Relaxed structures: I4/mmm Ca4P2O(101) on I4/m Ba2CaWO6(110)

3 cells of Ca4P2O(101) on 3 of Ba2CaWO6(110), with [1-1-1] along [1-10]; the film is strained by +3.2% and −3.1% in the plane and +0.1% along its normal. The learned potential PET-MAD placed the film on the substrate, for up to three pairs of terminations. DFT then relaxed up to 6 Å on each side of the interface, with the rest of the substrate held and the rest of the film rigid, and the same atoms of each slab alone.

The interface (Ba30Ca75O105P30W15), relaxed in r2SCAN+rVV10:
255
Lattice="5.9237 5.9258 0 -11.8537 5.9258 0 0 0 56" pbc="T T F"
Ca -2.957 2.967 7.37
Ca -8.885 8.893 7.37
Ca -2.96 8.893 7.37
O -7.243 4.611 7.502
O -1.317 4.611 7.502
O 4.609 4.611 7.502
O -1.312 1.333 7.555
O -4.595 4.609 7.559
O 1.331 4.609 7.559
O -10.523 7.253 7.59
O -7.24 7.259 7.555
O -4.597 7.253 7.59
O -1.314 7.259 7.555
O 1.328 7.253 7.59
O -4.597 10.534 7.559
W -5.93 5.922 7.759
W -0.004 5.922 7.759
W -5.932 11.848 7.759
Ba -5.92 2.96 9.533
Ba 0.005 2.96 9.533
Ba -8.89 5.931 9.535
Ba -2.964 5.931 9.535
Ba 2.962 5.931 9.535
Ba -5.923 8.886 9.533
O -5.965 5.888 9.563
O -0.039 5.888 9.563
O 5.886 5.888 9.563
O -2.924 2.999 9.722
O -8.852 8.925 9.722
O -2.926 8.925 9.722
O 1.604 1.609 11.622
O -4.324 7.535 11.622
O 1.602 7.535 11.622
O -1.607 1.605 11.685
W -2.963 2.965 11.657
W 2.963 2.965 11.657
O -7.532 4.321 11.738
O -4.319 4.323 11.681
O -1.606 4.321 11.738
O 1.607 4.323 11.681
O 4.32 4.321 11.738
O -7.535 7.531 11.685
O -1.609 7.531 11.685
W -2.965 8.891 11.657
O -4.321 10.249 11.681
Ca 0.001 0.001 11.763
Ca -5.927 5.927 11.763
Ca -0.001 5.927 11.763
O -3.002 2.925 13.604
O 2.924 2.925 13.604
O -3.004 8.851 13.604
Ba -5.927 2.963 13.778
Ba -0.001 2.963 13.778
Ba -8.891 5.926 13.778
Ba -2.965 5.926 13.778
Ba 2.961 5.926 13.778
Ba -5.929 8.889 13.778
O 0.038 0.038 13.953
O -5.89 5.964 13.953
O 0.036 5.964 13.953
O -7.286 4.568 15.819
O -1.36 4.568 15.819
O 4.566 4.568 15.819
W 0 0 15.873
O -1.359 1.358 15.873
O 1.358 1.358 15.927
Ca -2.964 2.963 15.873
Ca 2.962 2.963 15.873
O -4.569 4.567 15.873
O 1.357 4.567 15.873
W -5.928 5.926 15.873
W -0.002 5.926 15.873
O -7.287 7.284 15.873
O -4.57 7.284 15.927
O -1.361 7.284 15.873
O 1.356 7.284 15.927
Ca -2.966 8.889 15.873
O -4.571 10.493 15.873
O -5.966 5.888 17.794
O -0.04 5.888 17.794
O 5.886 5.888 17.794
Ba -5.927 2.963 17.968
Ba -0.001 2.963 17.968
Ba -8.891 5.926 17.968
Ba -2.965 5.926 17.968
Ba 2.961 5.926 17.968
Ba -5.929 8.889 17.968
O -2.926 3.001 18.142
O 3 3.001 18.142
O -2.928 8.927 18.142
O 1.604 1.605 20.009
O -4.324 7.53 20.009
O 1.602 7.53 20.009
Ca 0 0 20.063
O -1.605 1.605 20.063
W -2.964 2.963 20.063
W 2.962 2.963 20.063
O -7.532 4.321 20.117
O -4.323 4.321 20.063
O -1.606 4.321 20.117
O 1.603 4.321 20.063
O 4.32 4.321 20.117
Ca -5.928 5.926 20.063
Ca -0.002 5.926 20.063
O -7.533 7.53 20.063
O -1.607 7.53 20.063
W -2.966 8.889 20.063
O -4.325 10.247 20.063
O -2.981 2.915 21.971
O 2.921 2.935 21.983
O -3.041 8.835 21.995
Ba -5.924 2.988 22.136
Ba -0.005 2.961 22.108
Ba -8.869 5.912 22.128
Ba 2.962 5.93 22.135
Ba -2.989 5.953 22.104
Ba -5.927 8.866 22.141
O -5.839 6.024 22.285
O 0.134 6.064 22.322
O -5.987 11.725 22.361
O -7.338 4.58 23.995
O -1.306 4.613 24.035
O -4.532 4.601 24.128
O -10.521 7.236 24.142
O -1.351 1.379 24.206
O 1.397 4.614 24.231
W -5.935 5.926 24.225
W 0.02 5.957 24.231
O -7.284 7.307 24.191
Ca 2.91 2.924 24.285
Ca -2.911 3.031 24.257
W 5.898 5.906 24.267
O -1.389 7.276 24.265
O 1.345 7.37 24.315
O 4.47 4.61 24.389
O -4.604 7.301 24.417
Ca -2.997 8.902 24.379
O -4.655 10.45 24.369
O -6.078 5.64 26.046
Ba -5.926 2.964 26.13
Ba 0.114 3.019 26.119
Ba -2.919 5.943 26.114
O -0.024 0.134 26.248
Ba -8.86 5.816 26.201
O 0.004 5.865 26.174
Ba 2.941 6.168 26.179
Ba -6.392 8.824 26.323
O -2.47 3.364 26.458
O -9.025 8.374 26.574
O -2.673 8.985 26.819
Ca -0.146 0.232 28.542
Ca -2.428 3.8 28.598
Ca -3.882 8.27 28.626
Ca -9.076 8.252 28.871
P -4.818 2.747 29.049
P -6.42 6.992 29.006
Ca -7.26 4.169 29.103
P 3.367 5.043 29.066
Ca 0.483 5.909 29.083
P -0.126 2.782 29.806
P -2.231 6.47 29.901
P -4.124 10.745 29.975
Ca -4.686 5.364 30.9
Ca 3.151 7.292 30.925
Ca -6.628 9.357 30.927
O -6.935 4.185 31.41
Ca 1.967 4.16 31.425
O 0.946 6.111 31.43
Ca -7.866 6.223 31.38
Ca -0.146 8.049 31.433
O -8.802 8.191 31.404
Ca 0.845 0.989 32.166
Ca -1.163 4.892 32.217
Ca -3.162 8.991 32.315
P -3.59 3.448 33.054
P 4.332 5.471 33.077
P -5.542 7.436 33.088
Ca -6.354 4.491 33.602
Ca 1.547 6.466 33.602
Ca -8.33 8.441 33.602
P 0.774 3.56 34.198
P -9.103 5.535 34.198
P -1.203 7.511 34.198
Ca -1.611 2.125 35.005
Ca -3.588 6.075 35.005
Ca -5.565 10.026 35.005
Ca -4.802 2.839 35.751
O -5.788 4.815 35.751
Ca 3.099 4.814 35.751
Ca -6.779 6.79 35.751
O 2.113 6.791 35.751
O -7.764 8.766 35.751
Ca -0.09 5.535 36.502
Ca -9.967 7.51 36.502
Ca -2.066 9.486 36.502
P -2.472 4.094 37.306
P 5.429 6.069 37.306
P -4.448 8.045 37.306
Ca -5.221 5.138 37.9
Ca 2.679 7.113 37.9
Ca -7.198 9.088 37.9
P 1.906 4.207 38.496
P -7.971 6.183 38.496
P -0.07 8.158 38.496
Ca -0.479 2.772 39.303
Ca -2.455 6.722 39.303
Ca -4.432 10.673 39.303
O -2.679 1.512 40.049
Ca -3.67 3.486 40.049
O -4.655 5.463 40.049
Ca 4.231 5.462 40.049
Ca -5.646 7.437 40.049
O -6.632 9.413 40.049
Ca -6.858 4.207 40.8
Ca 1.043 6.182 40.8
Ca -8.835 8.158 40.8
P 0.637 0.791 41.604
P -1.339 4.741 41.604
P -3.316 8.692 41.604
Ca -2.112 1.835 42.198
Ca -4.089 5.785 42.198
Ca -6.066 9.736 42.198
P -4.862 2.879 42.795
P 3.039 4.855 42.795
P -6.838 6.83 42.795
Ca 0.654 3.419 43.601
Ca -9.224 5.394 43.601
Ca -1.323 7.37 43.601
O -1.487 2.202 44.327
Ca -2.509 4.158 44.332
Ca 5.392 6.133 44.332
O -3.463 6.153 44.327
Ca -4.486 8.109 44.332
O -5.44 10.104 44.327
Ca -5.695 4.884 45.025
Ca 2.205 6.859 45.025
Ca -7.672 8.834 45.025
P -0.225 5.431 45.866
P -10.102 7.406 45.866
P -2.202 9.381 45.866
Ca -1.134 2.411 46.571
Ca -3.111 6.361 46.571
Ca -5.088 10.312 46.571
P -3.763 3.544 46.95
P 4.137 5.519 46.95
P -5.74 7.495 46.95
Ca 1.71 3.948 47.445
Ca -8.168 5.923 47.445
Ca -0.267 7.899 47.445
O -0.035 3.017 48.546
O -9.912 4.992 48.546
O -2.012 6.967 48.546
Ca 0.409 0.753 48.664
Ca -1.568 4.704 48.664
Ca -3.545 8.654 48.664
